Relaxed surfaces of TiSn2O6 (P42/mnm)

Miller indices refer to the conventional cell with roughly a = 4.7 Å, c = 9.4 Å. A slab's termination, or an adsorbate's site, needn't be the most stable one. Unless it was free, the lattice is the bulk crystal's, which may come from another functional.

A (110) slab (36 O, 12 Sn and 6 Ti atoms), relaxed in r2SCAN:
54
Lattice="6.6523 0 0 0 9.3833 0 0 0 24.0518" pbc="T T F"
O 0 0 7.395
O 0 3.209 7.43
O 0 6.174 7.43
Ti 0 4.692 8.423
O 2.057 4.692 8.475
O 4.595 4.692 8.475
O 2.115 1.502 8.556
O 4.538 1.502 8.556
Sn 0 1.56 8.608
Sn 0 7.824 8.608
O 2.115 7.881 8.556
O 4.538 7.881 8.556
Sn 3.326 3.129 8.752
Sn 3.326 6.255 8.752
Ti 3.326 0 8.862
O 0 3.129 9.987
O 0 6.255 9.987
O 0 0 10.078
O 3.326 0 10.678
O 3.326 3.194 10.747
O 3.326 6.19 10.747
Ti 0 0 12.026
O 1.316 1.489 12.026
O 5.336 1.489 12.026
Sn 3.326 1.6 12.026
Sn 0 3.124 12.026
O 1.385 4.692 12.026
Ti 3.326 4.692 12.026
O 5.267 4.692 12.026
Sn 0 6.259 12.026
Sn 3.326 7.783 12.026
O 1.316 7.894 12.026
O 5.336 7.894 12.026
O 3.326 3.194 13.305
O 3.326 6.19 13.305
O 3.326 0 13.374
O 0 0 13.974
O 0 3.129 14.065
O 0 6.255 14.065
Ti 3.326 0 15.189
Sn 3.326 3.129 15.3
Sn 3.326 6.255 15.3
Sn 0 1.56 15.444
Sn 0 7.824 15.444
O 2.115 1.502 15.496
O 4.538 1.502 15.496
O 2.115 7.881 15.496
O 4.538 7.881 15.496
Ti 0 4.692 15.629
O 2.057 4.692 15.577
O 4.595 4.692 15.577
O 0 3.209 16.622
O 0 6.174 16.622
O 0 0 16.656
